Relaxed structures: I41/amd ScPO4(110) on P-1 CaGe2O5(10-1)

3 cells of ScPO4(110) on 2 of CaGe2O5(10-1), with [1-11] along [010]; the film is strained by +1.7% and −4.8% in the plane and +2.3% along its normal. The learned potential PET-MAD placed the film on the substrate, for up to three pairs of terminations. DFT then relaxed up to 6 Å on each side of the interface, with the rest of the substrate held and the rest of the film rigid, and the same atoms of each slab alone.

The strained slab of I41/amd ScPO4(110) alone (96 O, 24 P and 24 Sc atoms), relaxed in r2SCAN+rVV10:
144
Lattice="5.5257 0 0 -1.1746 14.1361 0 0 0 32" pbc="T T F"
O 1.856 0.922 6.78
O 4.261 1.994 6.784
O -0.377 5.634 6.78
O 2.027 6.707 6.784
O 2.916 10.346 6.78
O -0.206 11.418 6.784
P 3.057 1.46 7.571
P 0.823 6.172 7.571
P 4.116 10.884 7.571
Sc 4.702 3.816 7.79
Sc 2.469 8.528 7.79
Sc 0.236 13.24 7.79
O 3.319 0.214 8.474
O 2.79 2.711 8.467
O 1.085 4.925 8.474
O 0.557 7.423 8.467
O 4.377 9.638 8.474
O 3.849 12.135 8.467
O 0.475 0.204 9.252
O 0.111 2.717 9.252
O 3.767 4.916 9.252
O 3.403 7.429 9.253
O 1.534 9.628 9.252
O 1.169 12.142 9.253
Sc 1.94 3.817 10.04
Sc -0.294 8.529 10.04
Sc 2.999 13.241 10.04
P 0.293 1.46 10.106
P 3.586 6.172 10.106
P 1.352 10.885 10.106
O 4.57 1.1 10.921
O 1.543 1.82 10.92
O 2.337 5.812 10.921
O 4.835 6.533 10.92
O 0.103 10.524 10.921
O 2.602 11.245 10.919
O 3.455 3.458 11.596
O 0.424 4.176 11.595
O 1.222 8.17 11.596
O 3.716 8.888 11.594
O -1.011 12.882 11.596
O 1.483 13.6 11.594
Sc 3.056 1.46 12.446
P 4.703 3.816 12.426
Sc 0.822 6.172 12.446
P 2.47 8.528 12.426
Sc 4.115 10.884 12.446
P 0.237 13.24 12.426
O 1.24 0.356 13.28
O 4.877 2.563 13.278
O 4.532 5.068 13.28
O 2.643 7.275 13.278
O 2.299 9.78 13.28
O 0.41 11.987 13.278
O 4.005 0.355 13.975
O 2.113 2.562 13.982
O 1.772 5.067 13.975
O -0.121 7.274 13.982
O -0.462 9.779 13.975
O 3.172 11.986 13.982
Sc 0.295 1.461 14.811
P 1.94 3.817 14.832
Sc 3.587 6.173 14.811
P -0.294 8.529 14.832
Sc 1.354 10.885 14.811
P 2.999 13.241 14.832
O 0.685 3.474 15.651
O 3.192 4.162 15.655
O 3.977 8.186 15.651
O 0.959 8.874 15.655
O 1.743 12.898 15.651
O 4.251 13.586 15.655
O 1.804 1.115 16.352
O 4.309 1.807 16.351
O -0.429 5.827 16.352
O 2.075 6.519 16.351
O 2.863 10.539 16.352
O -0.158 11.231 16.351
P 3.057 1.46 17.173
Sc 4.702 3.816 17.194
P 0.824 6.172 17.173
Sc 2.469 8.528 17.194
P 4.116 10.884 17.173
Sc 0.235 13.24 17.194
O 3.231 0.207 18.025
O 2.886 2.712 18.027
O 0.997 4.919 18.025
O 0.652 7.424 18.027
O 4.289 9.631 18.025
O 3.945 12.136 18.027
O 0.467 0.206 18.729
O 0.126 2.711 18.722
O 3.759 4.918 18.729
O 3.418 7.423 18.722
O 1.525 9.63 18.729
O 1.185 12.135 18.722
P 0.293 1.461 19.579
Sc 1.941 3.817 19.558
P 3.586 6.173 19.579
Sc -0.292 8.529 19.558
P 1.352 10.885 19.579
Sc 3 13.241 19.558
O 4.573 1.103 20.409
O 1.537 1.82 20.412
O 2.34 5.815 20.409
O 4.829 6.532 20.412
O 0.106 10.527 20.409
O 2.596 11.245 20.412
O 3.455 3.455 21.088
O 0.423 4.179 21.085
O 1.221 8.167 21.088
O 3.715 8.891 21.085
O -1.012 12.879 21.088
O 1.482 13.603 21.085
P 4.703 3.816 21.898
P 2.47 8.528 21.898
P 0.236 13.24 21.898
Sc 3.056 1.46 21.976
Sc 0.823 6.172 21.976
Sc 4.115 10.884 21.976
O 1.228 0.356 22.757
O 4.89 2.563 22.754
O 4.52 5.068 22.757
O 2.657 7.275 22.754
O 2.286 9.78 22.757
O 0.423 11.987 22.754
O 3.915 0.354 23.534
O 2.203 2.565 23.54
O 1.681 5.066 23.534
O -0.03 7.277 23.54
O -0.552 9.778 23.534
O 3.262 11.989 23.54
Sc 0.295 1.46 24.206
Sc 3.588 6.172 24.206
Sc 1.354 10.884 24.206
P 1.94 3.817 24.441
P -0.293 8.529 24.441
P 2.999 13.241 24.441
O 0.739 3.28 25.229
O 3.14 4.357 25.229
O 4.031 7.992 25.229
O 0.907 9.069 25.229
O 1.798 12.704 25.229
O 4.199 13.781 25.229

The interface (16 Ca, 32 Ge, 176 O, 24 P and 24 Sc atoms), relaxed in r2SCAN+rVV10:
272
Lattice="5.5257 0 0 -1.1746 14.1361 0 0 0 51.2" pbc="T T F"
O 0.778 1.974 6.573
O 2.954 9.043 6.573
O 3.217 0.738 6.777
O -0.134 7.806 6.777
Ca -0.159 3.921 7.094
Ca 2.017 10.989 7.094
Ge 2.259 1.95 7.554
Ge 4.435 9.018 7.554
Ca 5.125 0.457 7.792
Ca 1.775 7.525 7.792
O 1.735 3.626 8.172
O 3.91 10.694 8.172
O 4.153 2.581 8.344
O 0.803 9.649 8.344
O 0.393 5.723 8.71
O 2.569 12.791 8.71
O 3.092 5.636 8.813
O -0.258 12.704 8.813
O 1.832 1.094 9.15
O 4.008 8.162 9.15
Ge 4.49 6.472 9.432
Ge 1.14 13.54 9.432
Ge 1.704 4.631 9.713
Ge 3.88 11.699 9.713
Ge 4.352 2.732 10.068
Ge 1.002 9.8 10.068
O 0.278 3.61 10.521
O 2.454 10.678 10.521
O 4.674 1.099 10.631
O 1.323 8.167 10.631
O 2.941 3.534 10.719
O -0.409 10.602 10.719
O 1.728 5.671 11.202
O 4.657 6.535 11.171
O 3.904 12.739 11.202
O 1.307 13.603 11.171
Ca 1.41 1.787 11.541
Ca 3.586 8.855 11.541
Ge 0.769 6.966 12.053
Ge 2.944 14.034 12.053
Ca 3.489 5.08 12.556
Ca 0.138 12.148 12.556
O 0.257 0.261 12.942
O 3.186 1.227 12.872
O 2.432 7.329 12.942
O -0.165 8.295 12.872
O 1.992 3.397 13.386
O 4.167 10.466 13.386
O 4.674 3.24 13.527
O 0.18 5.789 13.513
O 1.323 10.308 13.527
O 2.356 12.857 13.513
Ge 0.555 4.145 14.045
Ge 2.73 11.213 14.045
Ge 3.237 2.271 14.366
Ge -0.113 9.339 14.366
Ge 0.393 0.397 14.686
Ge 2.569 7.465 14.686
O 1.8 1.302 15.204
O 2.943 5.821 15.218
O 3.975 8.37 15.204
O -0.407 12.889 15.218
O 4.482 1.145 15.345
O 1.131 8.213 15.345
O 0.691 4.282 15.79
O 2.867 11.35 15.79
O 3.288 3.316 15.859
O -0.062 10.384 15.859
Ca -0.365 6.531 16.175
Ca 1.81 13.599 16.175
Ge 2.354 4.644 16.678
Ge 4.53 11.712 16.678
Ca 5.074 2.757 17.181
Ca 1.724 9.825 17.181
O 1.421 5.973 17.497
O 3.597 13.041 17.497
O 4.018 5.007 17.567
O 0.668 12.075 17.567
O 3.578 1.075 18.011
O 0.227 8.143 18.011
O 1.766 3.467 18.138
O 3.941 10.535 18.138
O 0.733 0.918 18.152
O 2.909 7.986 18.152
Ge 2.14 1.823 18.67
Ge 4.316 8.891 18.67
Ge 1.472 7.017 18.991
Ge 3.648 14.085 18.991
Ge 4.162 5.153 19.302
Ge 0.773 12.179 19.314
O 4.597 3.499 19.759
O 0.039 6.041 19.841
O 1.198 10.538 19.822
O 2.156 13.128 19.868
O 2.73 5.901 19.979
O -0.678 12.897 19.967
O 2.325 2.033 20.383
O 4.413 9.002 20.426
O 4.981 1.001 20.471
O 1.512 8.056 20.465
Ca 1.248 4.207 20.762
Ca 3.305 11.253 20.815
Ge 4.048 2.379 21.218
Ge 0.546 9.31 21.322
Ca 1.379 0.409 21.836
O 3.178 3.868 21.942
Ca 3.201 7.503 21.852
O -0.286 10.828 21.948
O 0.111 2.822 22.224
O 2.107 9.628 22.325
O 3.362 1.339 22.541
O -0.104 8.102 22.724
O 1.55 5.72 22.841
O 4.232 13.069 22.793
O 4.048 5.998 23.343
Ge 4.081 0.019 23.471
Ge -0.591 11.568 23.529
Ge 2.953 4.495 23.564
Ge 0.182 6.574 23.567
O 1.454 13.253 23.573
Ge 0.107 2.786 24.005
Ge 2.052 10.039 24.077
O 3.402 11.077 24.136
O 5.351 1.043 24.271
O 1.672 3.526 24.462
O 0.519 10.724 24.542
O 4.345 3.844 24.658
O 2.272 8.717 25.16
O 0.664 6.549 25.282
O -0.995 12.176 26.193
O 1.329 1.339 26.27
O 3.951 6.162 26.316
O 3.81 2.123 26.473
O 2.13 11.179 26.522
P -0.131 6.519 26.639
P 2.481 1.838 27.13
Sc 4.01 4.162 27.077
Sc 1.951 9.123 27.057
P 3.486 11.506 27.108
Sc -0.379 13.764 27.34
O 0.159 7.845 27.366
O 0.359 5.311 27.488
O 3.891 10.13 27.731
O 2.18 3.192 27.838
O 2.566 0.679 28.153
O 3.413 12.59 28.207
O 2.884 7.882 28.494
O 3.109 5.327 28.648
O 0.619 12.534 28.649
O 5.321 0.751 28.697
O 4.998 3.269 28.706
O 0.946 10.003 28.737
Sc 1.296 4.336 29.393
P 2.969 6.646 29.404
Sc 4.626 9 29.394
P 0.74 11.301 29.534
P 5.179 2.003 29.553
Sc 2.377 13.711 29.562
O 1.676 6.365 30.201
O 4.229 7.008 30.225
O 0.935 2.349 30.324
O -0.558 10.973 30.297
O 3.961 1.627 30.403
O 1.938 11.691 30.411
O 2.816 3.97 31.012
O -0.197 4.677 31.012
O 0.569 8.652 31.032
O 3.079 9.349 30.98
O 3.883 13.364 31.023
O 0.844 14.088 31.005
P 4.074 4.303 31.837
P 1.84 9.015 31.837
P -0.393 13.727 31.837
Sc 2.426 1.947 31.857
Sc 0.193 6.659 31.857
Sc 3.485 11.371 31.857
O 0.61 0.843 32.691
O 4.247 3.05 32.689
O 3.902 5.555 32.691
O 2.014 7.762 32.689
O 1.669 10.267 32.691
O -0.22 12.474 32.689
O 3.376 0.842 33.386
O 1.483 3.05 33.393
O 1.142 5.554 33.386
O 4.776 7.762 33.393
O 4.435 10.266 33.386
O 2.542 12.474 33.393
Sc 5.191 1.948 34.222
P 1.31 4.304 34.243
Sc 2.958 6.66 34.222
P 4.602 9.016 34.243
Sc 0.724 11.372 34.222
P 2.369 13.728 34.243
O 0.055 3.961 35.062
O 2.562 4.649 35.066
O 3.347 8.673 35.062
O 0.329 9.361 35.066
O 1.114 13.385 35.062
O 3.621 14.073 35.066
O 1.175 1.603 35.763
O 3.679 2.294 35.762
O 4.467 6.315 35.763
O 1.446 7.006 35.762
O 2.233 11.027 35.763
O -0.788 11.718 35.762
P 2.428 1.947 36.584
Sc 4.072 4.303 36.605
P 0.194 6.659 36.584
Sc 1.839 9.015 36.605
P 3.487 11.371 36.584
Sc -0.394 13.727 36.605
O 2.601 0.694 37.436
O 2.256 3.199 37.438
O 0.368 5.406 37.436
O 0.023 7.911 37.438
O 3.66 10.118 37.436
O 3.315 12.623 37.438
O 5.363 0.693 38.14
O 5.022 3.198 38.133
O 3.129 5.406 38.14
O 2.788 7.91 38.133
O 0.896 10.118 38.14
O 0.555 12.622 38.133
P 5.19 1.948 38.99
Sc 1.312 4.304 38.969
P 2.956 6.66 38.99
Sc 4.604 9.016 38.969
P 0.723 11.372 38.99
Sc 2.371 13.728 38.969
O 3.944 1.591 39.82
O 0.907 2.308 39.823
O 1.71 6.303 39.82
O 4.2 7.02 39.823
O -0.523 11.015 39.82
O 1.966 11.732 39.823
O 2.825 3.942 40.499
O -0.207 4.666 40.496
O 0.592 8.654 40.499
O 3.086 9.378 40.496
O 3.884 13.366 40.499
O 0.852 14.09 40.496
P 4.074 4.303 41.309
P 1.84 9.015 41.309
P -0.393 13.727 41.309
Sc 2.427 1.947 41.387
Sc 0.194 6.659 41.387
Sc 3.486 11.371 41.387
O 0.598 0.844 42.168
O 4.261 3.05 42.165
O 3.89 5.556 42.168
O 2.027 7.762 42.165
O 1.657 10.268 42.168
O -0.206 12.474 42.165
O 3.285 0.841 42.945
O 1.052 5.553 42.945
O 4.344 10.265 42.945
O 1.574 3.052 42.951
O 4.866 7.764 42.951
O 2.633 12.476 42.951
Sc 5.191 1.947 43.616
Sc 2.958 6.659 43.616
Sc 0.725 11.371 43.616
P 1.311 4.304 43.852
P 4.603 9.017 43.852
P 2.369 13.728 43.852
O 4.744 0.132 44.64
O 0.11 3.767 44.639
O 2.511 4.844 44.64
O 3.402 8.479 44.639
O 0.277 9.556 44.64
O 1.168 13.191 44.639
